Relaxed structures from a DFT study of an O vacancy holding one H in amorphous In-Zn oxide (In:Zn = 1:1)

They can include metastable forms and reference structures, such as a clean host or a free molecule. Learned potentials proposed many of the starting structures, and made any amorphous part.

A periodic cell (HIn36O89Zn36, charge +1), relaxed in r2SCAN:
162
Lattice="12.7562 0 0 0 12.7562 0 0 0 12.7562" pbc="T T T"
O 0.492 7.23 0.15
In 8.98 0.956 0.294
In 8.405 6.019 0.297
In 4.796 7.655 0.259
O 10.907 12.308 0.277
O 6.839 1.656 0.57
O 2.117 3.84 0.572
O 3.948 11.118 0.705
O 3.454 1.045 0.846
O 7.021 7.494 0.904
In 5.466 12.726 0.905
Zn 4.109 4.386 0.958
H 9.242 9.667 0.977
In 10.856 4.177 1.071
O 10.436 6.268 1.145
In 11.1 10.335 1.089
In 2.037 12.224 1.105
O 10.434 2.155 1.224
O 3.615 6.178 1.17
O 6.692 10.884 1.181
O 0.561 10.511 1.264
Zn 11.787 0.743 1.531
O 7.561 4.773 1.739
O 0.82 1.248 1.9
Zn 6.728 3.06 1.903
O 8.689 0.287 2.189
Zn 5.002 10.198 2.184
In 12.75 6.813 2.264
O 4.914 8.276 2.297
O 4.831 3.351 2.424
O 12.607 4.675 2.392
O 11.667 8.586 2.394
In 1.515 3.418 2.499
Zn 3.868 1.693 2.685
In 8.19 11.136 2.663
O 1.706 7.892 2.921
O 5.061 0.238 3.047
In 6.78 7.394 3.125
O 10.245 10.664 3.106
In 3.501 6.917 3.169
In 0.973 9.777 3.16
O 10.203 3.787 3.292
O 2.013 11.699 3.328
In 9.689 1.693 3.393
Zn 8.553 4.853 3.363
O 8.836 6.803 3.539
In 9.864 8.601 3.512
O 7.771 9.266 3.467
O 11.452 0.385 3.563
O 7.543 2.356 3.592
O 2.417 2.051 3.932
O 5.292 6.014 3.949
O 2.508 4.874 3.953
In 0.738 0.712 4.058
Zn 6.612 0.655 4.069
Zn 4.582 4.22 4.123
O 4.895 10.361 4.079
Zn 3.776 11.836 4.355
In 11.758 4.511 4.457
O 12.611 6.437 4.526
Zn 11.212 11.454 4.641
O 7.622 11.836 4.574
O 12.624 9.765 4.903
O 0.088 2.746 5.025
In 6.583 9.957 5.242
O 8.224 4.877 5.275
Zn 1.708 6.34 5.425
O 3.299 7.45 5.538
O 6.713 7.81 5.484
O 9.505 1.61 5.566
In 7.725 2.934 5.607
Zn 9.08 6.591 5.573
O 10.133 8.3 5.611
In 2.226 3.326 5.73
Zn 12.065 7.976 5.674
O 4.381 3.294 5.784
Zn 5.085 6.631 5.819
O 0.476 12.408 5.894
O 6.706 1.123 6.088
O 3.66 12.701 6.105
Zn 1.02 10.463 6.247
Zn 4.79 1.519 6.34
Zn 11.263 2.28 6.255
O 10.452 11.47 6.435
In 8.53 12.505 6.414
O 10.974 4.287 6.47
O 1.602 4.999 6.841
O 8.023 10.438 6.852
Zn 1.95 0.321 6.985
Zn 3.743 8.727 7.007
O 5.303 9.987 6.973
Zn 9.774 9.623 7.066
Zn 7.296 7.192 7.215
O 2.616 10.33 7.244
O 12.609 7.109 7.311
Zn 12.406 5.193 7.445
O 2.066 2.205 7.558
O 7.495 3.425 7.604
Zn 9.299 4.431 7.618
O 5.635 6.245 7.649
O 9.039 6.359 7.61
O 11.478 1.357 7.907
O 12.701 10.06 7.942
In 11.893 12.002 7.911
In 4.366 11.61 7.973
O 4.929 0.986 8.316
Zn 6.842 9.986 8.273
Zn 6.828 1.663 8.395
O 8.3 0.363 8.495
In 6.033 4.494 8.659
Zn 2.06 4.761 8.738
O 1.038 12.654 8.733
O 3.947 8.211 8.93
In 12.097 8.214 8.939
O 7.385 8.279 8.883
Zn 3.585 2.186 8.972
O 0.12 4.1 9.039
O 3.96 4.101 9.035
O 10.155 9.015 8.951
Zn 1.69 10.24 8.979
In 0.474 2.01 9.098
O 9.725 3.493 9.327
In 10.023 1.304 9.519
O 5.901 11.106 9.461
In 9.055 7.146 9.62
In 5.75 7.446 9.772
O 3.208 11.23 9.832
O 10.972 12.011 9.857
O 6.604 2.863 10.028
O 7.312 5.702 10.005
O 11.131 6.529 10.102
O 1.005 8.746 10.149
In 2.744 7.54 10.447
In 7.382 12.223 10.399
O 2.298 1.843 10.451
In 11.305 4.218 10.499
Zn 10.229 10.311 10.507
Zn 2.084 12.662 10.457
Zn 8.172 3.893 10.6
O 2.089 5.567 10.584
O 11.79 1.856 10.7
Zn 3.927 4.715 10.907
O 8.623 1.043 11.082
O 4.608 6.501 11.208
O 8.49 10.689 11.244
In 4.534 10.652 11.351
Zn 12.029 12.706 11.429
O 5.607 12.713 11.549
Zn 5.91 2.06 11.627
O 5.819 8.975 11.581
O 9.033 7.624 11.707
O 11.515 9.371 11.937
O 1.063 11.949 11.913
O 9.363 4.399 12.023
O 3.053 8.908 12.038
O 4.53 3.369 12.087
In 11.21 7.177 12.148
Zn 2.805 2.315 12.266
O 12.156 4.733 12.254
In 0.967 9.362 12.254
Zn 1.225 5.344 12.376
In 7.707 9.272 12.566

A periodic cell (HIn36O89Zn36, charge +1), relaxed in HSE06:
162
Lattice="12.7562 0 0 0 12.7562 0 0 0 12.7562" pbc="T T T"
O 0.45 7.151 0.18
In 8.969 0.969 0.307
In 8.385 5.993 0.293
In 4.747 7.669 0.255
O 10.904 12.293 0.296
O 6.844 1.664 0.579
O 2.11 3.827 0.592
O 3.964 11.124 0.682
O 6.998 7.482 0.849
O 3.464 1.04 0.859
In 5.471 12.736 0.906
Zn 4.097 4.377 0.969
H 9.236 9.648 0.971
In 10.856 4.165 1.062
O 10.396 6.227 1.127
In 11.111 10.323 1.075
In 2.044 12.23 1.098
O 10.428 2.155 1.217
O 3.644 6.176 1.207
O 0.584 10.463 1.225
O 6.715 10.904 1.182
Zn 11.777 0.736 1.549
O 7.555 4.792 1.769
O 0.807 1.258 1.928
Zn 6.731 3.072 1.922
O 8.702 0.285 2.195
Zn 5.041 10.215 2.184
In 0.017 6.801 2.303
O 4.915 8.294 2.275
O 4.835 3.354 2.437
O 12.606 4.678 2.39
O 11.654 8.548 2.377
In 1.494 3.408 2.507
Zn 3.88 1.693 2.696
In 8.207 11.132 2.66
O 1.718 7.905 2.911
O 5.08 0.237 3.043
In 6.777 7.393 3.021
In 0.981 9.784 3.147
O 10.253 10.642 3.084
In 3.518 6.944 3.173
O 10.228 3.767 3.289
O 2.019 11.688 3.296
In 9.695 1.687 3.401
Zn 8.596 4.853 3.377
O 7.755 9.257 3.445
O 8.79 6.815 3.487
In 9.855 8.589 3.478
O 11.451 0.378 3.577
O 7.564 2.357 3.598
O 2.411 2.06 3.925
O 5.32 6.051 3.937
O 2.513 4.886 3.951
Zn 6.644 0.638 4.061
In 0.739 0.715 4.054
Zn 4.561 4.253 4.115
O 4.941 10.363 4.085
Zn 3.791 11.819 4.352
In 11.756 4.504 4.465
O 12.624 6.418 4.53
Zn 11.216 11.434 4.642
O 7.656 11.82 4.576
O 12.65 9.752 4.89
O 0.097 2.749 5.011
In 6.616 9.936 5.245
O 8.314 4.852 5.308
Zn 1.748 6.321 5.419
Zn 8.857 6.723 5.535
O 3.335 7.454 5.528
O 6.849 7.788 5.548
O 9.506 1.605 5.565
In 7.733 2.925 5.604
O 10.114 8.321 5.569
In 2.226 3.323 5.726
Zn 12.031 7.95 5.662
O 4.364 3.28 5.758
Zn 5.146 6.659 5.799
O 0.498 12.406 5.872
O 6.715 1.12 6.072
O 3.661 12.681 6.107
Zn 4.793 1.507 6.327
Zn 11.268 2.275 6.26
Zn 1.006 10.466 6.27
O 10.465 11.478 6.447
In 8.539 12.506 6.417
O 11.01 4.273 6.469
O 1.613 4.995 6.837
O 8.027 10.451 6.86
Zn 1.946 0.327 6.982
Zn 3.747 8.723 7.026
O 5.313 9.981 6.966
Zn 9.777 9.624 7.052
O 12.595 7.123 7.317
O 2.618 10.323 7.269
Zn 12.422 5.202 7.44
Zn 7.251 7.197 7.354
O 2.054 2.209 7.546
Zn 9.29 4.484 7.536
O 7.457 3.438 7.581
O 5.593 6.244 7.648
O 9.023 6.404 7.627
O 11.479 1.345 7.91
In 11.89 12.002 7.939
O 12.707 10.073 7.97
In 4.365 11.601 7.967
O 4.919 0.98 8.3
Zn 6.838 9.996 8.274
Zn 6.819 1.671 8.386
O 8.301 0.377 8.495
In 6.02 4.502 8.644
Zn 2.065 4.744 8.737
O 1.033 12.668 8.735
In 12.103 8.213 8.948
O 10.172 9.016 8.948
Zn 3.58 2.187 8.957
O 0.123 4.099 9.037
O 3.968 4.101 9.033
O 3.961 8.206 8.954
O 7.373 8.317 8.973
Zn 1.696 10.235 9.006
In 0.471 2.014 9.094
O 9.717 3.514 9.283
In 10.011 1.322 9.508
O 5.903 11.139 9.452
In 9.067 7.162 9.625
In 5.748 7.461 9.831
O 3.21 11.24 9.857
O 10.971 12.023 9.871
O 6.601 2.869 10.02
O 7.277 5.72 9.974
O 11.127 6.536 10.118
O 1.002 8.725 10.169
O 2.296 1.875 10.434
In 2.747 7.527 10.438
In 7.396 12.221 10.404
Zn 8.17 3.927 10.546
In 11.289 4.207 10.468
Zn 10.228 10.316 10.501
Zn 2.08 12.684 10.46
O 2.091 5.568 10.585
O 11.761 1.89 10.667
Zn 3.931 4.712 10.902
O 8.645 1.01 11.093
O 4.602 6.5 11.225
O 8.474 10.662 11.221
Zn 12.008 0 11.447
In 4.558 10.697 11.35
Zn 5.926 2.083 11.635
O 5.785 9.001 11.601
O 5.636 12.71 11.561
O 9.014 7.605 11.705
O 9.323 4.394 12.011
O 11.519 9.322 11.96
O 1.056 12.162 11.971
O 4.52 3.369 12.092
O 3.019 8.841 12.067
O 12.126 4.682 12.231
In 11.168 7.147 12.162
Zn 2.803 2.303 12.272
In 0.951 9.186 12.321
Zn 1.192 5.284 12.35
In 7.699 9.264 12.55

A periodic cell (HIn36O89Zn36, charge +1), relaxed in r2SCAN:
162
Lattice="12.7562 0 0 0 12.7562 0 0 0 12.7562" pbc="T T T"
O 0.467 7.191 0.191
O 10.899 12.358 0.225
In 9.003 0.931 0.281
In 8.408 6.032 0.323
In 4.809 7.635 0.251
O 6.861 1.624 0.588
O 2.118 3.835 0.557
O 3.926 11.115 0.675
O 3.445 1.044 0.838
In 10.826 10.245 0.77
O 7.045 7.521 0.929
In 5.43 12.731 0.888
Zn 4.114 4.381 0.952
In 10.852 4.176 1.073
O 0.525 10.502 1.144
In 2.006 12.222 1.072
O 10.432 2.159 1.226
O 3.605 6.17 1.154
O 10.458 6.284 1.18
O 6.651 10.864 1.153
Zn 11.808 0.743 1.488
O 7.539 4.784 1.746
O 0.809 1.313 1.893
Zn 6.74 3.05 1.9
O 8.818 0.202 2.177
Zn 4.928 10.183 2.154
In 12.664 6.835 2.296
O 4.904 8.264 2.284
O 4.841 3.345 2.418
O 12.588 4.679 2.39
O 11.637 8.692 2.448
In 1.502 3.43 2.481
Zn 3.849 1.703 2.666
In 8.083 11.15 2.674
O 1.649 7.917 2.901
O 5.024 0.232 3.034
In 3.45 6.937 3.143
In 6.76 7.386 3.147
In 0.831 9.801 3.085
H 10.533 11.481 3.064
O 10.189 3.774 3.303
O 1.955 11.706 3.278
In 9.711 1.671 3.389
Zn 8.553 4.859 3.357
O 7.781 9.265 3.443
O 11.47 0.313 3.529
O 8.831 6.809 3.548
In 9.84 8.637 3.508
O 7.56 2.311 3.574
O 10.122 10.823 3.658
O 2.417 2.065 3.929
O 2.484 4.882 3.941
O 5.244 6.024 3.935
In 0.745 0.729 4.016
Zn 6.537 0.684 4.092
Zn 4.568 4.225 4.108
O 4.845 10.35 4.05
Zn 3.724 11.829 4.32
In 11.752 4.493 4.457
O 12.578 6.432 4.534
O 7.506 11.846 4.575
O 0.068 2.722 5.021
O 12.681 9.75 4.961
Zn 11.464 11.521 5.004
In 6.527 9.965 5.228
O 8.201 4.875 5.262
Zn 1.687 6.357 5.42
O 6.66 7.827 5.448
O 3.272 7.466 5.545
O 9.513 1.576 5.558
In 7.741 2.924 5.59
Zn 9.119 6.569 5.561
O 10.128 8.308 5.599
In 2.219 3.344 5.712
Zn 12.054 7.978 5.686
O 4.375 3.3 5.771
Zn 5.047 6.625 5.806
O 0.442 12.377 5.859
O 6.69 1.143 6.094
O 3.626 12.695 6.078
Zn 4.76 1.516 6.319
Zn 11.259 2.271 6.269
Zn 1.069 10.412 6.307
In 8.512 12.486 6.4
O 10.965 4.283 6.47
O 10.436 11.486 6.638
O 1.591 5.01 6.829
O 8.005 10.423 6.808
Zn 1.922 0.324 6.961
Zn 3.756 8.719 7.016
O 5.291 10.003 6.97
Zn 9.751 9.608 7.064
Zn 7.294 7.206 7.164
O 12.603 7.128 7.324
O 2.645 10.33 7.301
Zn 12.392 5.214 7.438
O 2.059 2.21 7.52
O 7.499 3.42 7.588
Zn 9.287 4.436 7.614
O 5.643 6.253 7.62
O 9.029 6.363 7.579
O 11.484 1.361 7.923
O 12.748 10.069 8.024
In 4.361 11.62 7.978
In 11.912 11.995 8.047
O 4.912 0.983 8.298
Zn 6.839 9.994 8.252
Zn 6.815 1.667 8.383
O 8.279 0.358 8.489
In 6.042 4.504 8.627
Zn 2.061 4.776 8.727
O 1.06 12.697 8.73
O 7.399 8.284 8.845
Zn 3.586 2.216 8.928
O 3.985 8.22 8.938
O 10.156 9.002 8.928
O 0.125 4.126 9.023
O 3.969 4.126 9.003
In 12.111 8.214 8.979
Zn 1.74 10.195 9.045
In 0.484 2.043 9.082
O 9.7 3.508 9.323
In 9.994 1.328 9.505
O 5.908 11.098 9.462
In 9.054 7.141 9.6
In 5.788 7.444 9.772
O 3.214 11.242 9.86
O 10.948 12.049 9.923
O 6.595 2.879 10.016
O 7.325 5.711 9.976
O 11.112 6.495 10.057
O 1.056 8.68 10.166
O 2.311 1.915 10.412
In 2.797 7.495 10.438
Zn 10.217 10.302 10.439
In 7.387 12.222 10.4
Zn 2.137 12.722 10.439
In 11.308 4.197 10.479
Zn 8.163 3.91 10.607
O 2.109 5.539 10.595
O 11.768 1.931 10.674
Zn 3.95 4.68 10.894
O 8.598 1.07 11.074
O 4.651 6.468 11.198
In 4.551 10.632 11.35
O 8.522 10.703 11.283
Zn 12.045 0.052 11.436
O 5.611 12.716 11.539
Zn 5.945 2.057 11.63
O 5.845 8.958 11.571
O 9.037 7.618 11.711
O 11.552 9.267 11.759
O 1.073 12.198 11.916
O 9.352 4.42 12.038
O 3.085 8.855 12.046
O 4.549 3.351 12.094
In 11.212 7.084 12.11
O 12.125 4.79 12.235
Zn 2.807 2.307 12.251
In 0.982 9.212 12.301
Zn 1.23 5.332 12.384
In 7.717 9.28 12.583

A periodic cell (HIn36O89Zn36, charge +1), relaxed in HSE06:
162
Lattice="12.7562 0 0 0 12.7562 0 0 0 12.7562" pbc="T T T"
O 0.435 7.146 0.204
In 4.784 7.643 0.245
O 10.885 12.337 0.238
In 8.995 0.951 0.296
In 8.399 6.027 0.335
O 6.866 1.634 0.591
O 2.107 3.827 0.573
In 10.632 10.234 0.698
O 3.963 11.119 0.658
O 3.451 1.029 0.846
O 7.036 7.518 0.915
In 5.444 12.738 0.892
Zn 4.099 4.365 0.956
In 10.848 4.171 1.059
O 0.681 10.473 1.133
In 2.034 12.203 1.074
O 10.433 2.161 1.218
O 3.635 6.168 1.167
O 10.435 6.261 1.164
O 6.681 10.879 1.162
Zn 11.801 0.727 1.499
O 7.551 4.786 1.762
O 0.797 1.321 1.911
Zn 6.74 3.058 1.918
O 8.816 0.211 2.183
Zn 4.968 10.194 2.155
In 12.679 6.824 2.315
O 4.909 8.274 2.271
O 4.84 3.344 2.424
O 12.582 4.681 2.383
O 11.652 8.666 2.447
In 1.475 3.416 2.483
Zn 3.854 1.697 2.672
In 8.103 11.152 2.683
O 1.656 7.9 2.92
O 5.049 0.237 3.028
In 3.467 6.948 3.127
In 6.761 7.405 3.125
In 0.831 9.786 3.07
H 10.56 11.47 3.053
O 10.208 3.757 3.299
O 1.96 11.708 3.288
In 9.719 1.667 3.393
Zn 8.583 4.861 3.364
O 7.792 9.27 3.44
O 11.47 0.314 3.536
O 8.809 6.823 3.532
In 9.849 8.633 3.481
O 7.579 2.316 3.584
O 10.145 10.813 3.638
O 2.405 2.073 3.918
O 2.48 4.884 3.935
O 5.252 6.045 3.926
In 0.751 0.72 4.004
Zn 6.567 0.675 4.088
Zn 4.541 4.244 4.098
O 4.887 10.366 4.053
Zn 3.731 11.819 4.326
In 11.753 4.481 4.456
O 12.577 6.407 4.537
O 7.537 11.84 4.585
O 0.073 2.725 5.012
O 12.709 9.743 4.95
Zn 11.469 11.512 5.003
In 6.547 9.965 5.238
O 8.269 4.851 5.282
Zn 1.718 6.332 5.394
Zn 9.065 6.617 5.549
O 6.703 7.831 5.462
O 9.516 1.569 5.557
In 7.758 2.913 5.59
O 3.285 7.472 5.55
O 10.132 8.32 5.571
In 2.213 3.335 5.707
Zn 12.054 7.966 5.672
O 4.351 3.286 5.75
Zn 5.065 6.648 5.794
O 0.448 12.383 5.848
O 6.698 1.145 6.087
O 3.626 12.685 6.09
Zn 4.764 1.51 6.317
Zn 11.265 2.269 6.274
Zn 1.06 10.426 6.322
In 8.519 12.489 6.41
O 10.985 4.275 6.467
O 10.443 11.494 6.642
O 1.598 5.003 6.82
O 8.007 10.435 6.821
Zn 1.916 0.332 6.96
Zn 3.748 8.728 7.029
Zn 9.755 9.611 7.045
O 5.292 10.014 6.971
Zn 7.269 7.213 7.213
O 12.59 7.135 7.33
O 2.642 10.338 7.322
Zn 12.409 5.215 7.427
O 2.046 2.215 7.516
O 7.479 3.428 7.572
Zn 9.281 4.462 7.576
O 5.627 6.25 7.621
O 9.018 6.391 7.582
O 11.482 1.355 7.929
O 12.744 10.079 8.037
In 4.359 11.621 7.984
In 11.909 11.999 8.058
O 4.906 0.981 8.293
Zn 6.83 9.998 8.257
Zn 6.812 1.672 8.382
O 8.283 0.369 8.494
In 6.041 4.507 8.618
Zn 2.07 4.767 8.722
O 1.049 12.704 8.732
Zn 3.579 2.217 8.923
O 3.977 8.203 8.95
O 7.381 8.297 8.885
O 10.164 8.993 8.917
O 0.129 4.123 9.022
O 3.982 4.126 9.001
In 12.112 8.211 8.979
In 0.479 2.043 9.085
Zn 1.738 10.192 9.061
O 9.7 3.521 9.305
In 9.99 1.338 9.503
O 5.913 11.124 9.463
In 9.048 7.15 9.602
In 5.772 7.441 9.779
O 7.309 5.721 9.947
O 3.215 11.249 9.881
O 10.946 12.049 9.922
O 6.6 2.885 10.015
O 11.099 6.508 10.071
O 1.041 8.675 10.182
O 2.304 1.927 10.401
In 2.79 7.498 10.446
Zn 10.208 10.301 10.406
In 7.399 12.218 10.412
Zn 2.118 12.726 10.444
In 11.302 4.198 10.454
Zn 8.164 3.939 10.581
O 2.111 5.549 10.59
O 11.749 1.943 10.652
Zn 3.952 4.686 10.889
O 8.623 1.034 11.086
O 4.653 6.473 11.202
O 8.512 10.675 11.269
Zn 12.021 0.068 11.447
In 4.567 10.661 11.352
Zn 5.944 2.071 11.633
O 5.819 8.975 11.583
O 5.639 12.712 11.552
O 9.015 7.607 11.708
O 11.539 9.253 11.792
O 9.322 4.425 12.042
O 1.067 12.347 11.961
O 4.526 3.345 12.089
In 11.184 7.076 12.118
O 3.06 8.817 12.062
O 12.101 4.757 12.215
Zn 2.789 2.291 12.261
In 0.96 9.136 12.339
Zn 1.203 5.294 12.361
In 7.69 9.268 12.578
